Relaxed structures: Im-3m Li(100) on Pm-3m Sr3SnO(100)

9 cells of Li(100) on 4 of Sr3SnO(100), with [010] along [010]; the film is strained by −1.5% and −1.5% in the plane and +3.0% along its normal. The learned potential PET-MAD placed the film on the substrate, for up to three pairs of terminations. DFT then relaxed up to 6 Å on each side of the interface, with the rest of the substrate held and the rest of the film rigid, and the same atoms of each slab alone.

The interface (Li63O12Sn12Sr36), relaxed in r2SCAN+rVV10:
123
Lattice="10.2621 0 0 0 10.2621 0 0 0 40.32" pbc="T T F"
Sr 5.123 2.56 7.37
Sr 10.254 2.56 7.37
Sr 2.558 5.125 7.361
Sr 7.689 5.125 7.361
Sr 5.123 7.691 7.37
Sr 10.254 7.691 7.37
Sr 2.558 10.256 7.361
Sr 7.689 10.256 7.361
O 2.562 2.559 7.535
O 7.693 2.559 7.535
O 2.562 7.69 7.535
O 7.693 7.69 7.535
Sn 5.129 0 9.863
Sn 10.26 0 9.863
Sn 5.129 5.131 9.863
Sn 10.26 5.131 9.863
Sr 2.563 2.562 9.967
Sr 7.694 2.562 9.967
Sr 2.563 7.693 9.967
Sr 7.694 7.693 9.967
Sr 2.566 0 12.542
Sr 7.697 0 12.542
Sr 0 2.566 12.542
O 2.566 2.566 12.542
Sr 5.131 2.566 12.542
O 7.697 2.566 12.542
Sr 2.566 5.131 12.542
Sr 7.697 5.131 12.542
Sr 0 7.697 12.542
O 2.566 7.697 12.542
Sr 5.131 7.697 12.542
O 7.697 7.697 12.542
Sn 0 0 15.108
Sn 5.131 0 15.108
Sr 2.566 2.566 15.108
Sr 7.697 2.566 15.108
Sn 0 5.131 15.108
Sn 5.131 5.131 15.108
Sr 2.566 7.697 15.108
Sr 7.697 7.697 15.108
Sr 7.687 0.008 17.644
Sr 0.001 2.574 17.582
Sr 0.014 7.69 17.578
Sr 2.57 0.006 17.668
O 2.551 2.565 17.711
O 7.702 2.564 17.697
Sr 2.582 5.124 17.669
Sr 7.674 5.126 17.659
O 2.577 7.694 17.664
Sr 5.13 7.702 17.682
O 7.692 7.699 17.663
Sr 5.121 2.56 17.759
Sn 10.252 5.207 20.122
Sn 10.258 10.186 20.115
Sr 7.859 2.555 20.243
Sr 2.502 7.692 20.195
Sr 7.85 7.719 20.152
Sr 2.37 2.561 20.286
Sn 5.105 5.126 20.286
Sn 5.096 10.256 20.289
Li 7.525 5.142 21.925
Li 5.325 7.679 21.879
Li 7.454 0.009 21.983
Li 2.606 5.157 22.103
Li 2.581 10.214 22.091
Li 5.106 2.529 22.318
Li 0.004 7.616 22.327
Li 10.101 0.872 22.712
Li 10.124 4.175 22.696
Li 5.13 5.236 23.334
Li 5.054 10.081 23.36
Li 3.35 7.635 23.779
Li 7.895 2.555 24.014
Li 1.925 2.527 24.121
Li 8.219 6.128 24.406
Li 8.215 9.099 24.36
Li 1.201 6.022 24.515
Li 1.223 9.264 24.489
Li 5.956 7.644 25.45
Li 3.285 0.627 25.701
Li 3.309 4.427 25.669
Li 6.453 0.824 25.799
Li 9.852 0.944 25.832
Li 9.867 4.063 25.846
Li 6.428 4.199 25.833
Li 9.934 7.654 26.19
Li 3.041 7.65 26.326
Li 1.355 2.515 27.646
Li 4.776 2.515 27.646
Li 8.196 2.515 27.646
Li 1.355 5.936 27.646
Li 4.776 5.936 27.646
Li 8.196 5.936 27.646
Li 1.355 9.356 27.646
Li 4.776 9.356 27.646
Li 8.196 9.356 27.646
Li 3.065 0.809 29.38
Li 6.485 0.809 29.38
Li 9.906 0.809 29.38
Li 3.065 4.229 29.38
Li 6.485 4.229 29.38
Li 9.906 4.229 29.38
Li 3.065 7.65 29.38
Li 6.485 7.65 29.38
Li 9.906 7.65 29.38
Li 1.355 2.526 31.122
Li 4.776 2.526 31.122
Li 8.197 2.526 31.122
Li 1.355 5.947 31.122
Li 4.776 5.947 31.122
Li 8.197 5.947 31.122
Li 1.355 9.367 31.122
Li 4.776 9.367 31.122
Li 8.197 9.367 31.122
Li 3.066 0.818 33.02
Li 6.486 0.818 33.02
Li 9.907 0.818 33.02
Li 3.066 4.239 33.02
Li 6.486 4.239 33.02
Li 9.907 4.239 33.02
Li 3.066 7.66 33.02
Li 6.486 7.66 33.02
Li 9.907 7.66 33.02

The strained slab of Im-3m Li(100) alone (Li63), relaxed in r2SCAN+rVV10:
63
Lattice="10.2621 0 0 0 10.2621 0 0 0 24" pbc="T T F"
Li 3.072 0.816 6.626
Li 6.493 0.816 6.626
Li 9.914 0.816 6.626
Li 3.072 4.236 6.626
Li 6.493 4.236 6.626
Li 9.914 4.236 6.626
Li 3.072 7.657 6.626
Li 6.493 7.657 6.626
Li 9.914 7.657 6.626
Li 1.362 2.523 8.524
Li 4.783 2.523 8.524
Li 8.204 2.523 8.524
Li 1.362 5.944 8.524
Li 4.783 5.944 8.524
Li 8.204 5.944 8.524
Li 1.362 9.365 8.524
Li 4.783 9.365 8.524
Li 8.204 9.365 8.524
Li 3.072 0.807 10.267
Li 6.493 0.807 10.267
Li 9.914 0.807 10.267
Li 3.072 4.228 10.267
Li 6.493 4.228 10.267
Li 9.914 4.228 10.267
Li 3.072 7.648 10.267
Li 6.493 7.648 10.267
Li 9.914 7.648 10.267
Li 1.362 2.513 12
Li 4.783 2.513 12
Li 8.203 2.513 12
Li 1.362 5.934 12
Li 4.783 5.934 12
Li 8.203 5.934 12
Li 1.362 9.354 12
Li 4.783 9.354 12
Li 8.203 9.354 12
Li 3.072 0.807 13.734
Li 6.492 0.807 13.734
Li 9.913 0.807 13.734
Li 3.072 4.228 13.734
Li 6.492 4.228 13.734
Li 9.913 4.228 13.734
Li 3.072 7.648 13.734
Li 6.492 7.648 13.734
Li 9.913 7.648 13.734
Li 1.363 2.524 15.476
Li 4.783 2.524 15.476
Li 8.204 2.524 15.476
Li 1.363 5.945 15.476
Li 4.783 5.945 15.476
Li 8.204 5.945 15.476
Li 1.363 9.365 15.476
Li 4.783 9.365 15.476
Li 8.204 9.365 15.476
Li 3.073 0.816 17.374
Li 6.493 0.816 17.374
Li 9.914 0.816 17.374
Li 3.073 4.237 17.374
Li 6.493 4.237 17.374
Li 9.914 4.237 17.374
Li 3.073 7.658 17.374
Li 6.493 7.658 17.374
Li 9.914 7.658 17.374

The interface (Li63O12Sn12Sr36), relaxed in r2SCAN+rVV10:
123
Lattice="10.2621 0 0 0 10.2621 0 0 0 40.32" pbc="T T F"
Sr 2.561 2.565 7.053
Sr 7.692 2.565 7.053
Sr 2.561 7.697 7.053
Sr 7.692 7.697 7.053
Sn 5.126 0.001 7.412
Sn 10.257 0.001 7.412
Sn 5.126 5.132 7.412
Sn 10.257 5.132 7.412
Sr 2.563 0.001 9.793
Sr 7.694 0.001 9.793
O 2.562 2.564 9.76
Sr 5.128 2.568 9.796
O 7.693 2.564 9.76
Sr 10.259 2.568 9.796
Sr 2.563 5.132 9.793
Sr 7.694 5.132 9.793
O 2.562 7.695 9.76
Sr 5.128 7.699 9.796
O 7.693 7.695 9.76
Sr 10.259 7.699 9.796
Sn 0 0 12.395
Sn 5.131 0 12.395
Sr 2.566 2.566 12.395
Sr 7.697 2.566 12.395
Sn 0 5.131 12.395
Sn 5.131 5.131 12.395
Sr 2.566 7.697 12.395
Sr 7.697 7.697 12.395
Sr 2.566 0 14.96
Sr 7.697 0 14.96
Sr 0 2.566 14.96
O 2.566 2.566 14.96
Sr 5.131 2.566 14.96
O 7.697 2.566 14.96
Sr 2.566 5.131 14.96
Sr 7.697 5.131 14.96
Sr 0 7.697 14.96
O 2.566 7.697 14.96
Sr 5.131 7.697 14.96
O 7.697 7.697 14.96
Sr 2.536 2.595 17.507
Sr 7.721 2.591 17.508
Sr 2.532 7.664 17.506
Sr 7.727 7.666 17.506
Sn -0.001 -0.001 17.572
Sn 5.132 0.001 17.554
Sn 5.13 5.13 17.572
Sn 10.26 5.129 17.593
O 2.559 2.566 20.043
Sr 5.129 2.553 20.012
O 7.695 2.564 20.047
O 2.56 7.693 20.041
Sr 5.13 7.716 19.993
O 7.695 7.689 20.043
Sr 2.582 10.26 19.998
Sr 7.688 10.261 20.011
Sr 10.257 2.546 20.117
Sr 2.586 5.127 20.121
Sr 7.672 5.126 20.122
Sr 10.257 7.712 20.12
Li 2.546 2.557 21.98
Li 7.689 2.555 21.988
Li 2.555 7.688 21.973
Li 7.681 7.682 21.979
Li 5.1 10.225 22.857
Li 10.254 5.113 23.037
Li 5.098 6.394 23.156
Li 1.242 10.232 23.151
Li 5.103 3.589 23.275
Li 8.7 10.229 23.283
Li 10.179 2.377 24.018
Li 2.701 5.054 24.039
Li 7.512 5.062 24.015
Li 10.177 7.825 24.031
Li 3.298 1.597 24.607
Li 6.727 8.431 24.618
Li 3.325 8.468 24.598
Li 6.767 1.646 24.661
Li 1.564 3.397 26.196
Li 8.516 3.393 26.206
Li 5.014 3.484 26.209
Li 5.023 6.544 26.159
Li 1.54 6.677 26.19
Li 8.525 6.703 26.201
Li 1.403 10.161 26.156
Li 8.607 10.156 26.212
Li 5.039 10.175 26.342
Li 3.317 1.614 27.953
Li 6.737 1.614 27.953
Li 10.158 1.614 27.953
Li 3.317 5.035 27.953
Li 6.737 5.035 27.953
Li 10.158 5.035 27.953
Li 3.317 8.456 27.953
Li 6.737 8.456 27.953
Li 10.158 8.456 27.953
Li 1.606 3.329 29.687
Li 5.027 3.329 29.687
Li 8.447 3.329 29.687
Li 1.606 6.75 29.687
Li 5.027 6.75 29.687
Li 8.447 6.75 29.687
Li 1.606 10.17 29.687
Li 5.027 10.17 29.687
Li 8.447 10.17 29.687
Li 3.317 1.625 31.429
Li 6.738 1.625 31.429
Li 10.159 1.625 31.429
Li 3.317 5.046 31.429
Li 6.738 5.046 31.429
Li 10.159 5.046 31.429
Li 3.317 8.467 31.429
Li 6.738 8.467 31.429
Li 10.159 8.467 31.429
Li 1.607 3.338 33.328
Li 5.028 3.338 33.328
Li 8.448 3.338 33.328
Li 1.607 6.759 33.328
Li 5.028 6.759 33.328
Li 8.448 6.759 33.328
Li 1.607 10.18 33.328
Li 5.028 10.18 33.328
Li 8.448 10.18 33.328
